Relaxed surfaces of HfZr4N4 (C2/m)

Miller indices refer to the conventional cell with roughly a = 10.7 Å, b = 3.2 Å, c = 7.9 Å, beta = 119.5°. A slab's termination, or an adsorbate's site, needn't be the most stable one. Unless it was free, the lattice is the bulk crystal's, which may come from another functional.

A (31-2) slab (4 Hf, 16 N and 16 Zr atoms), relaxed in r2SCAN:
36
Lattice="7.2386 0 0 -0.0476 7.2345 0 0 0 21.9996" pbc="T T F"
N 2.147 0.756 7.446
N 0.681 5.085 7.505
N 5.068 6.512 7.48
N 6.519 2.169 7.602
Zr 1.375 2.879 7.649
Zr 2.814 5.882 7.552
Zr 4.381 1.321 7.655
Zr 5.822 4.411 7.691
Hf -0.014 7.216 7.69
N 7.199 0.024 9.782
Zr 2.215 0.718 9.803
N 4.42 1.48 9.803
N 1.391 2.884 9.795
N 5.82 4.306 9.85
Hf 6.533 2.162 9.902
Zr 3.585 3.561 9.932
Zr 0.74 5.099 9.903
Zr 4.993 6.509 9.893
Zr 4.326 1.409 12.097
Zr 1.481 2.947 12.068
Hf 5.771 4.346 12.098
Zr 0.026 7.233 12.107
N 6.484 2.202 12.15
N 3.675 3.624 12.205
N 0.646 5.027 12.196
Zr 2.851 5.789 12.196
N 5.105 6.483 12.218
Zr 6.482 2.097 14.309
Zr 0.684 5.186 14.345
Hf 5.032 6.526 14.309
Zr 2.252 0.626 14.447
Zr 3.691 3.629 14.351
N 5.785 4.339 14.398
N 4.385 1.423 14.495
N 7.189 7.23 14.52
N 2.919 5.751 14.553

A (31-2) slab with H added as an adsorbate (1 H, 4 Hf, 16 N and 16 Zr atoms), relaxed in r2SCAN with the first 18 atoms held:
37
Lattice="-0.0476 7.2345 0 -7.2386 0 0 0 0 21.9996" pbc="T T F"
N -5.092 0.756 6.196
N -2.17 6.512 6.23
N -6.558 5.085 6.255
Zr -4.425 5.882 6.302
Zr -2.857 1.321 6.405
N -0.719 2.169 6.352
Zr -5.864 2.879 6.399
Zr -1.416 4.411 6.441
Hf -7.252 7.216 6.44
N -0.04 0.024 8.532
N -5.848 2.884 8.545
Zr -5.023 0.718 8.553
N -2.819 1.48 8.553
N -1.418 4.306 8.6
Zr -2.246 6.509 8.643
Hf -0.705 2.162 8.652
Zr -3.654 3.561 8.682
Zr -6.499 5.099 8.653
Zr -2.916 1.409 10.842
Zr -5.755 2.94 10.815
Hf -1.469 4.348 10.845
Zr -7.161 0 10.857
N -0.759 2.205 10.9
N -6.593 5.026 10.947
Zr -4.388 5.794 10.948
N -3.564 3.628 10.952
N -2.131 6.49 10.972
H -5.803 2.924 13.018
Zr -0.754 2.099 13.059
Zr -3.543 3.633 13.099
N -1.453 4.34 13.15
Zr -6.549 5.193 13.09
Hf -2.207 6.531 13.063
Zr -4.987 0.633 13.188
N -2.844 1.416 13.247
N -4.31 5.75 13.309
N -0.058 7.23 13.275

A (31-2) slab with H added as an adsorbate (1 H, 4 Hf, 16 N and 16 Zr atoms), relaxed in r2SCAN with the first 18 atoms held:
37
Lattice="-0.0476 7.2345 0 -7.2386 0 0 0 0 21.9996" pbc="T T F"
N -5.092 0.756 6.196
N -2.17 6.512 6.23
N -6.558 5.085 6.255
Zr -4.425 5.882 6.302
Zr -2.857 1.321 6.405
N -0.719 2.169 6.352
Zr -5.864 2.879 6.399
Zr -1.416 4.411 6.441
Hf -7.252 7.216 6.44
N -0.04 0.024 8.532
N -5.848 2.884 8.545
Zr -5.023 0.718 8.553
N -2.819 1.48 8.553
N -1.418 4.306 8.6
Zr -2.246 6.509 8.643
Hf -0.705 2.162 8.652
Zr -3.654 3.561 8.682
Zr -6.499 5.099 8.653
Zr -2.934 1.398 10.844
Zr -5.748 2.963 10.816
Zr -7.143 0.005 10.857
N -0.763 2.192 10.897
Hf -1.469 4.344 10.852
N -6.586 5.037 10.941
N -3.559 3.611 10.978
Zr -4.375 5.778 10.958
N -2.121 6.492 10.978
Zr -0.752 2.104 13.027
Zr -6.529 5.228 13.075
Hf -2.19 6.502 13.061
N -2.782 1.392 13.184
Zr -3.581 3.576 13.159
N -1.436 4.342 13.169
N -7.217 0.029 13.275
Zr -4.931 0.683 13.308
N -4.313 5.77 13.328
H -4.858 2.476 14.435
